Relaxed structures: P4/mmm MnIr(110) on Cmcm ScGe2(010)

1 cell of MnIr(110) on 1 of ScGe2(010), with [001] along [001]; the film is strained by +5.0% and +0.2% in the plane and −2.9% along its normal. The learned potential PET-MAD placed the film on the substrate, for up to three pairs of terminations. DFT then relaxed up to 6 Å on each side of the interface, with the rest of the substrate held and the rest of the film rigid, and the same atoms of each slab alone.

The interface (8 Ge, 6 Ir, 6 Mn and 4 Sc atoms), relaxed in r2SCAN+rVV10:
24
Lattice="3.7774 0 0 0 3.8681 0 0 0 38.4" pbc="T T F"
Sc 2.828 0.001 7.433
Ge 0.939 1.934 7.651
Ge 2.831 1.931 9.484
Sc 0.942 3.862 10.218
Ge 2.833 0 12.41
Ge 0.944 1.934 12.369
Sc 2.833 1.934 14.594
Ge 0.944 0 15.285
Ge 2.832 3.865 16.93
Sc 0.943 1.931 17.671
Ge 2.831 1.927 19.813
Ge 0.942 3.862 19.774
Ir 2.83 3.86 21.541
Mn 0.942 1.926 21.807
Ir 2.83 1.925 23.553
Mn 0.941 3.859 23.563
Ir 2.83 3.859 25.445
Mn 0.941 1.924 25.461
Ir 2.83 1.924 27.345
Mn 0.941 3.858 27.345
Mn 0.941 1.924 29.218
Ir 2.83 3.858 29.218
Ir 2.83 1.924 31.092
Mn 0.941 3.858 31.092

The strained slab of P4/mmm MnIr(110) alone (6 Ir and 6 Mn atoms), relaxed in r2SCAN+rVV10:
12
Lattice="3.7774 0 0 0 3.8681 0 0 0 22.4" pbc="T T F"
Mn 0.947 1.928 6.424
Ir 2.835 3.861 6.555
Ir 2.835 1.927 8.34
Mn 0.947 3.862 8.367
Mn 0.947 1.927 10.246
Ir 2.835 3.861 10.255
Ir 2.835 1.927 12.137
Mn 0.947 3.861 12.137
Mn 0.947 1.927 14.011
Ir 2.835 3.861 14.011
Ir 2.835 1.927 15.884
Mn 0.947 3.861 15.884

The interface (8 Ge, 6 Ir, 6 Mn and 4 Sc atoms), relaxed in r2SCAN+rVV10:
24
Lattice="3.7774 0 0 0 3.8681 0 0 0 38.4" pbc="T T F"
Ge 2.838 0.009 7.209
Ge 0.943 1.933 7.201
Sc 2.832 1.933 9.477
Ge 0.945 0 10.063
Ge 2.833 0 11.779
Sc 0.944 1.934 12.47
Ge 0.944 0 14.654
Ge 2.833 1.934 14.695
Sc 2.84 0.001 16.914
Ge 0.949 1.932 17.527
Sc 0.97 3.852 19.614
Ge 2.861 1.914 19.963
Ir 0.973 1.91 21.763
Mn 2.862 3.845 21.878
Mn 2.862 1.911 23.705
Ir 0.974 3.845 23.688
Ir 0.974 1.911 25.593
Mn 2.862 3.845 25.604
Mn 2.863 1.91 27.494
Ir 0.974 3.845 27.494
Ir 0.974 1.91 29.368
Mn 2.863 3.845 29.368
Mn 2.863 1.91 31.242
Ir 0.974 3.845 31.242
